Relaxed point defects in LiGa2Rh3 (Cmmm)

Each is one defect in a periodic cell, named by the atoms that it adds and removes. Nearby atoms may have rearranged, and its site needn't be the most stable one. Unless it was free, the lattice is the bulk crystal's, which may come from another functional.

One Ga vacancy (Ga23Li12Rh36), relaxed in r2SCAN:
71
Lattice="6.291 -6.2844 5.9631 6.291 6.2844 5.9631 -6.291 6.2844 5.9631" pbc="T T T"
Li 0 0 0
Li 0.023 0 2.957
Ga -2.014 2.119 2.999
Ga 2.033 2.088 2.968
Rh 4.151 -2.087 4.474
Rh 2.156 0 4.469
Rh 0.016 2.084 4.469
Rh 4.151 2.087 4.474
Rh -2.135 4.204 4.494
Rh 2.159 4.178 4.473
Ga 4.279 -4.197 5.963
Ga 4.259 0 5.963
Ga -2.011 2.091 5.963
Ga 2.029 2.087 5.963
Li 0.003 4.163 5.963
Ga 4.279 4.197 5.963
Ga 2.024 6.284 5.963
Rh -2.135 4.204 7.433
Rh -4.112 6.284 7.436
Rh -0.057 6.284 7.383
Rh 6.296 -4.181 7.452
Rh 4.151 -2.087 7.452
Rh 2.156 0 7.458
Rh 6.274 0 7.451
Rh 0.016 2.084 7.458
Rh 4.151 2.087 7.452
Rh 2.159 4.178 7.453
Rh 6.296 4.181 7.452
Rh 4.132 6.284 7.467
Ga -2.014 2.119 8.927
Li 0.004 4.199 8.931
Ga 8.324 4.196 8.931
Ga -2.024 6.284 8.891
Ga 1.962 6.284 8.908
Li 0.004 8.37 8.931
Li 6.295 -2.086 8.958
Li 0.023 0 8.969
Ga 4.267 0 8.998
Ga 8.253 0 8.981
Ga 2.033 2.088 8.959
Li 6.295 2.086 8.958
Ga 4.277 4.165 8.962
Rh 10.423 0 10.422
Rh 0.005 2.104 10.437
Rh 8.45 2.106 10.436
Rh 2.146 4.194 10.434
Rh 6.307 4.2 10.432
Rh -0.017 6.284 10.438
Rh 4.13 6.284 10.422
Rh 2.146 8.375 10.434
Rh 0.005 10.465 10.437
Rh 2.179 0 10.453
Rh 6.234 0 10.506
Rh 4.156 2.081 10.457
Ga 2.057 2.066 11.926
Li 6.294 2.121 11.926
Li 0.007 4.189 11.926
Ga 4.28 4.193 11.926
Ga 8.32 4.197 11.926
Ga 2.016 6.284 11.926
Li 6.28 6.284 11.926
Li 0.007 8.38 11.926
Ga 2.057 10.503 11.926
Rh 4.156 2.081 13.396
Rh 8.45 2.106 13.416
Rh 2.146 4.194 13.419
Rh 6.307 4.2 13.421
Rh 4.13 6.284 13.431
Rh 2.146 8.375 13.419
Ga 4.277 4.165 14.89
Ga 8.324 4.196 14.922
